Relaxed point defects in V3B2 (P4/mbm)

Each is one defect in a periodic cell, named by the atoms that it adds and removes. Nearby atoms may have rearranged, and its site needn't be the most stable one. Unless it was free, the lattice is the bulk crystal's, which may come from another functional.

One interstitial S atom (B32SV48), relaxed in r2SCAN with the lattice free:
81
Lattice="-5.7135 -5.7135 -6.0926 -5.7242 5.7243 -6.0925 5.7135 5.7135 -6.0926" pbc="T T T"
B -3.488 5.054 -15.298
B -6.307 3.459 -15.237
V -5.68 5.678 -15.239
V -1.785 4.651 -14.06
V -6.675 1.816 -13.699
V -4.661 3.832 -13.739
V -3.843 6.709 -13.738
B -7.883 0.604 -12.19
B -2.18 0.6 -12.19
B -5.02 2.19 -12.19
V -2.815 2.833 -12.19
V -8.483 2.85 -12.19
B -6.29 3.464 -12.19
B -0.706 3.572 -12.19
B -1.859 4.724 -12.19
B -3.494 5.048 -12.19
V -5.666 5.678 -12.19
B -2.183 6.359 -12.19
V -2.813 8.531 -12.19
B -0.599 9.155 -12.19
V -7.508 -1.053 -10.711
V -1.786 -1.061 -10.668
V -3.823 0.976 -10.663
V -6.675 1.816 -10.682
V 1.049 9.541 -10.682
V -9.525 0.963 -10.647
V -1.008 1.8 -10.618
V -4.661 3.832 -10.641
V 1.066 3.874 -10.618
V -3.843 6.709 -10.643
V -0.967 7.527 -10.641
V -1.785 4.651 -10.321
B -6.276 -2.286 -9.232
B -3.435 -0.676 -9.154
V -5.652 -0.024 -9.196
B -7.902 0.64 -9.205
B -2.172 0.587 -9.135
B -5.036 2.188 -9.144
B 0.688 2.177 -9.108
V -8.526 2.832 -9.146
V -2.824 2.804 -9.092
B -0.563 3.428 -9.056
B -6.307 3.459 -9.144
B 2.278 5.038 -9.135
B -3.488 5.054 -9.083
V -5.68 5.678 -9.142
V 0.062 5.689 -9.092
B -2.189 6.353 -9.083
B 0.678 7.901 -9.144
V -2.813 8.545 -9.142
V -6.722 -3.914 -7.671
V -4.648 -1.84 -7.671
V -1.787 -1.062 -7.62
V -3.824 0.975 -7.625
V -6.68 1.813 -7.647
V -0.966 1.779 -7.598
V -4.664 3.827 -7.606
V 1.086 3.832 -7.598
V -1.795 4.66 -7.577
V 3.927 4.652 -7.62
V -3.811 6.677 -7.642
V 1.89 6.69 -7.625
S -4.999 -3.562 -6.098
B -3.448 -0.668 -6.098
V -5.682 -0.033 -6.098
B -2.177 0.588 -6.098
B -5.038 2.172 -6.098
B 0.692 2.173 -6.098
V -2.816 2.809 -6.098
B -0.58 3.445 -6.098
B -3.452 5.035 -6.098
B 2.277 5.043 -6.098
V -5.698 5.635 -6.098
V 0.057 5.682 -6.098
V -1.787 -1.062 -4.576
V -3.824 0.975 -4.57
V -0.966 1.779 -4.597
V 1.086 3.832 -4.597
B -2.172 0.587 -3.061
B 0.688 2.177 -3.088
V -2.824 2.804 -3.103
